Relaxed structures from a DFT study of gaseous Ta(NtBu)H3; name: (tert-butylimido)trihydridotantalum

They can include metastable forms and fragments. An ion may have rearranged or come apart. Learned potentials proposed many of the starting structures.

The neutral form of Ta(NtBu)H3 (4 C, 12 H, 1 N and 1 Ta atoms, singlet), relaxed in ωB97X-D3(BJ):
18
pbc="F F F"
Ta -0.655 -2.547 -0.655
C -0.008 1.314 -1.144
C 0.114 0.444 0.114
C 1.557 0.455 0.637
C -0.855 0.93 1.2
N -0.235 -0.916 -0.235
H 0.67 0.949 -1.93
H 0.251 2.36 -0.916
H -1.038 1.285 -1.531
H 1.648 -0.19 1.525
H 2.248 0.083 -0.135
H 1.859 1.477 0.915
H -0.619 1.965 1.493
H -1.892 0.897 0.832
H -0.784 0.289 2.093
H -2.343 -2.394 -1.251
H -0.476 -3.43 0.9
H 0.558 -2.971 -1.912

The cation of Ta(NtBu)H3 (4 C, 12 H, 1 N and 1 Ta atoms, charge +1, doublet), relaxed in ωB97X-D3(BJ):
18
pbc="F F F"
Ta -1.531 -2.276 0.254
C 0.136 0.998 -1.439
C 0.266 0.197 -0.142
C 1.716 0.138 0.341
C -0.657 0.748 0.944
N -0.163 -1.216 -0.444
H 0.774 0.581 -2.234
H 0.457 2.036 -1.264
H -0.906 1.015 -1.792
H 1.804 -0.461 1.26
H 2.377 -0.293 -0.428
H 2.074 1.156 0.556
H -0.363 1.779 1.187
H -1.706 0.779 0.606
H -0.583 0.161 1.874
H -2.98 -1.349 -0.068
H -1.148 -2.358 1.959
H 0.432 -1.635 -1.169

The anion of Ta(NtBu)H3 (4 C, 12 H, 1 N and 1 Ta atoms, charge -1, doublet), relaxed in ωB97X-D3(BJ):
18
pbc="F F F"
Ta -0.587 -2.565 -0.713
C 0.055 1.406 -1.13
C 0.162 0.462 0.083
C 1.58 0.557 0.678
C -0.867 0.887 1.149
N -0.098 -0.881 -0.329
H 0.782 1.105 -1.902
H 0.249 2.457 -0.849
H -0.953 1.333 -1.568
H 1.667 -0.125 1.539
H 2.322 0.247 -0.075
H 1.816 1.585 1.011
H -0.697 1.924 1.493
H -1.884 0.808 0.734
H -0.805 0.207 2.014
H -2.4 -2.552 -1.015
H -0.85 -3.445 0.882
H 0.508 -3.408 -2.003
